Relaxed structures: P63mc InN(0001)A on R-3m Cs2O(0001)

4 cells of InN(0001)A on 3 of Cs2O(0001), with [2-1-10] along [10-10]; the film is strained by +1.6% and +1.6% in the plane and −1.3% along its normal. The learned potential PET-MAD placed the film on the substrate, for up to three pairs of terminations. DFT then relaxed up to 6 Å on each side of the interface, with the rest of the substrate held and the rest of the film rigid, and the same atoms of each slab alone.

The interface (18 Cs, 32 In, 32 N and 9 O atoms), relaxed in r2SCAN+rVV10:
91
Lattice="0 7.1961 0 -6.232 -3.598 0 0 0 53.76" pbc="T T F"
Cs -4.149 0.002 7.01
Cs -6.226 3.6 7.01
Cs -2.072 3.6 7.01
O -2.079 -1.184 8.56
O -4.156 2.414 8.56
O -0.001 2.414 8.56
Cs -6.225 1.201 10.027
Cs -2.07 1.201 10.027
Cs -4.147 4.799 10.027
Cs -2.077 -1.199 13.342
Cs -4.155 2.399 13.342
Cs 0 2.399 13.342
O -4.155 -2.399 14.859
O -2.077 1.199 14.859
O 0 4.797 14.859
Cs -4.155 0 16.376
Cs 0 0 16.376
Cs -2.077 3.598 16.376
Cs -4.151 4.781 19.593
Cs 0 4.78 19.647
Cs -2.078 1.187 19.661
O -4.152 -0.048 21.027
O -6.202 3.598 21.024
O -2.1 3.599 21.035
Cs -6.155 -1.231 22.679
Cs -4.174 2.449 22.677
Cs -2.117 5.931 22.677
N -4.141 4.764 25.082
In -6.014 -2.447 26.335
In -3.217 -0.803 26.337
In -3.193 3.148 26.335
N -2.064 1.165 26.753
In -6.219 1.165 26.975
N -5.201 -0.623 27.229
N -5.179 2.94 27.229
N -2.044 4.775 27.229
In -2.064 1.164 29.091
In -5.167 -0.662 29.392
In -5.162 2.988 29.391
In -2.094 4.765 29.391
N -3.08 -0.591 29.933
N -6.218 1.165 29.947
N -0.036 1.161 29.933
N -3.075 2.922 29.933
In -6.218 -2.434 32.122
In -3.102 -0.635 32.122
In -6.218 1.164 32.122
In -3.102 2.963 32.122
N -5.18 -0.635 32.771
N -2.064 1.164 32.771
N -5.18 2.963 32.771
N -2.064 4.763 32.771
In -5.18 -0.635 34.947
In -2.064 1.164 34.947
In -5.18 2.963 34.947
In -2.064 4.762 34.947
N -6.218 -2.434 35.596
N -3.102 -0.635 35.596
N -6.218 1.164 35.596
N -3.102 2.964 35.596
In -6.218 -2.434 37.772
In -3.102 -0.635 37.772
In -6.218 1.164 37.772
In -3.102 2.963 37.772
N -5.18 -0.635 38.421
N -2.064 1.164 38.421
N -5.18 2.963 38.421
N -2.064 4.763 38.421
In -5.18 -0.635 40.597
In -2.064 1.164 40.597
In -5.18 2.963 40.597
In -2.064 4.762 40.597
N -6.218 -2.434 41.246
N -3.102 -0.635 41.246
N -6.218 1.164 41.246
N -3.102 2.964 41.246
In -6.22 -2.437 43.397
In -3.091 -0.659 43.42
In -3.091 2.982 43.418
In -0.013 4.759 43.419
N -2.066 4.758 44.023
N -5.191 -0.654 44.054
N -2.045 1.162 44.055
N -5.191 2.977 44.054
In -5.062 -0.435 46.209
In -2.306 1.159 46.209
In -5.059 2.745 46.206
In -2.065 4.753 46.245
N -3.086 -0.675 46.756
N -3.087 2.988 46.768
N -0.024 4.753 46.761

The strained slab of P63mc InN(0001)A alone (32 In and 32 N atoms), relaxed in r2SCAN+rVV10:
64
Lattice="0 7.1961 0 -6.232 -3.598 0 0 0 34.56" pbc="T T F"
N -4.141 1.16 6.465
In -3.198 -0.472 7.612
In -6.025 1.16 7.613
In -3.198 2.793 7.612
N -2.063 4.758 8.065
In -6.218 -2.438 8.241
N -5.191 -0.661 8.518
N -2.038 1.16 8.518
N -5.192 2.981 8.518
In -2.063 4.759 10.379
In -5.165 -0.615 10.671
In -2.091 1.16 10.671
In -5.165 2.935 10.671
N -6.218 -2.438 11.247
N -3.078 -0.68 11.227
N -3.078 3.001 11.227
N -0.034 4.758 11.227
In -6.218 -2.438 13.409
In -3.102 -0.639 13.409
In -6.218 1.16 13.409
In -3.102 2.959 13.409
N -5.179 -0.639 14.059
N -2.063 1.16 14.059
N -5.179 2.959 14.059
N -2.063 4.758 14.059
In -5.179 -0.639 16.234
In -2.063 1.16 16.234
In -5.179 2.959 16.234
In -2.063 4.758 16.234
N -6.218 -2.438 16.884
N -3.102 -0.639 16.884
N -6.218 1.16 16.884
N -3.102 2.96 16.884
In -6.218 -2.438 19.059
In -3.102 -0.639 19.059
In -6.218 1.16 19.059
In -3.102 2.959 19.059
N -5.179 -0.639 19.709
N -2.063 1.16 19.709
N -5.179 2.959 19.709
N -2.063 4.758 19.709
In -5.179 -0.639 21.884
In -2.063 1.16 21.884
In -5.179 2.959 21.884
In -2.063 4.758 21.884
N -6.218 -2.438 22.534
N -3.102 -0.639 22.534
N -6.218 1.16 22.534
N -3.102 2.96 22.534
In -6.219 -2.441 24.684
In -3.09 -0.663 24.708
In -3.09 2.978 24.706
In -0.012 4.755 24.707
N -5.19 -0.658 25.342
N -2.045 1.158 25.342
N -5.19 2.973 25.341
N -2.065 4.754 25.311
In -5.061 -0.439 27.497
In -2.306 1.155 27.497
In -5.059 2.741 27.494
In -2.065 4.749 27.533
N -3.085 -0.679 28.044
N -0.023 4.749 28.049
N -3.087 2.984 28.055

The interface (18 Cs, 32 In, 32 N and 9 O atoms), relaxed in r2SCAN+rVV10:
91
Lattice="0 7.1961 0 -6.232 -3.598 0 0 0 53.76" pbc="T T F"
Cs -4.149 0.002 6.589
Cs -6.226 3.6 6.589
Cs -2.072 3.6 6.589
O -2.079 -1.184 8.14
O -4.156 2.414 8.14
O -0.001 2.414 8.14
Cs -6.225 1.201 9.607
Cs -2.07 1.201 9.607
Cs -4.147 4.799 9.607
Cs -2.077 -1.199 12.921
Cs -4.155 2.399 12.921
Cs 0 2.399 12.921
O -4.155 -2.399 14.438
O -2.077 1.199 14.438
O 0 4.797 14.438
Cs -4.155 0 15.955
Cs 0 0 15.955
Cs -2.077 3.598 15.955
Cs -2.066 1.203 19.176
Cs -6.148 1.286 19.169
Cs -4.186 4.562 19.175
O -4.139 -0.126 20.336
O -2.001 3.589 20.521
O -0.012 7.17 20.796
Cs -6.17 -1.135 21.995
Cs -2.158 5.949 21.98
Cs -4.099 2.359 22.75
In -4.105 -1.278 25.11
In -0.897 0.568 25.083
In -0.904 4.073 25.108
N -5.062 0.562 25.292
N -2.011 2.317 25.286
N -5.059 4.076 25.293
N -1.968 5.921 25.363
In -5.054 0.571 27.481
In -2.026 2.314 27.475
In -5.057 4.065 27.481
In -1.966 5.918 27.628
N -4.058 -1.281 28.116
N -0.922 0.531 28.121
N -0.923 4.104 28.115
N -4.043 2.318 28.185
In -4.044 -1.281 30.325
In -0.928 0.518 30.325
In -4.044 2.317 30.325
In -0.928 4.116 30.325
N -5.082 0.518 30.974
N -1.966 2.317 30.974
N -5.082 4.116 30.974
N -1.966 5.915 30.974
In -5.082 0.518 33.15
In -1.966 2.317 33.15
In -5.082 4.116 33.15
In -1.966 5.915 33.15
N -4.044 -1.281 33.799
N -0.928 0.518 33.799
N -4.044 2.317 33.799
N -0.928 4.116 33.799
In -4.044 -1.281 35.975
In -0.928 0.518 35.975
In -4.044 2.317 35.975
In -0.928 4.116 35.975
N -5.082 0.518 36.624
N -1.966 2.317 36.624
N -5.082 4.116 36.624
N -1.966 5.915 36.624
In -5.082 0.518 38.8
In -1.966 2.317 38.8
In -5.082 4.116 38.8
In -1.966 5.915 38.8
N -4.044 -1.281 39.449
N -0.928 0.518 39.449
N -4.044 2.317 39.449
N -0.928 4.116 39.449
In -4.041 -1.283 41.647
In -0.929 0.515 41.647
In -4.044 2.315 41.608
In -0.929 4.117 41.646
N -5.077 0.529 42.203
N -1.979 2.317 42.203
N -5.077 4.103 42.202
N -1.965 5.914 42.209
In -5.093 0.499 44.406
In -1.95 2.312 44.406
In -5.091 4.127 44.406
In -1.969 5.911 44.448
N -4.042 -1.285 44.789
N -0.93 0.509 44.789
N -0.933 4.116 44.789
N -4.045 2.313 45.055
In -4.038 2.307 47.244

The strained slab of P63mc InN(0001)A alone (32 In and 32 N atoms), relaxed in r2SCAN+rVV10:
64
Lattice="0 7.1961 0 -6.232 -3.598 0 0 0 35.84" pbc="T T F"
In -4.083 -1.29 6.8
In -0.899 0.547 6.799
In -0.896 4.066 6.8
N -5.074 0.51 7.094
N -1.96 2.307 7.094
N -5.077 4.107 7.094
N -1.959 5.904 7.089
In -5.052 0.547 9.258
In -2.005 2.306 9.258
In -5.053 4.066 9.258
In -1.959 5.904 9.377
N -4.042 -1.292 9.912
N -0.918 0.512 9.912
N -0.918 4.1 9.912
N -4.037 2.306 9.962
In -4.036 -1.292 12.105
In -0.92 0.507 12.105
In -4.036 2.306 12.105
In -0.92 4.105 12.105
N -5.075 0.507 12.755
N -1.959 2.306 12.755
N -5.075 4.105 12.755
N -1.959 5.904 12.755
In -5.075 0.507 14.93
In -1.959 2.306 14.93
In -5.075 4.105 14.93
In -1.959 5.904 14.93
N -4.036 -1.292 15.579
N -0.92 0.507 15.579
N -4.036 2.306 15.579
N -0.92 4.105 15.579
In -4.036 -1.292 17.755
In -0.92 0.507 17.755
In -4.036 2.306 17.755
In -0.92 4.105 17.755
N -5.075 0.507 18.405
N -1.959 2.306 18.405
N -5.075 4.105 18.405
N -1.959 5.904 18.405
In -5.075 0.507 20.58
In -1.959 2.306 20.58
In -5.075 4.105 20.58
In -1.959 5.904 20.58
N -4.036 -1.292 21.229
N -0.92 0.507 21.229
N -4.036 2.306 21.229
N -0.92 4.105 21.229
In -4.034 -1.294 23.428
In -0.922 0.504 23.427
In -4.036 2.305 23.388
In -0.922 4.107 23.427
N -5.069 0.518 23.983
N -1.971 2.307 23.983
N -5.069 4.092 23.982
N -1.957 5.904 23.989
In -5.085 0.489 26.186
In -1.942 2.302 26.186
In -5.084 4.116 26.186
In -1.961 5.901 26.228
N -4.034 -1.296 26.569
N -0.922 0.499 26.569
N -0.926 4.106 26.57
N -4.038 2.303 26.835
In -4.03 2.296 29.025
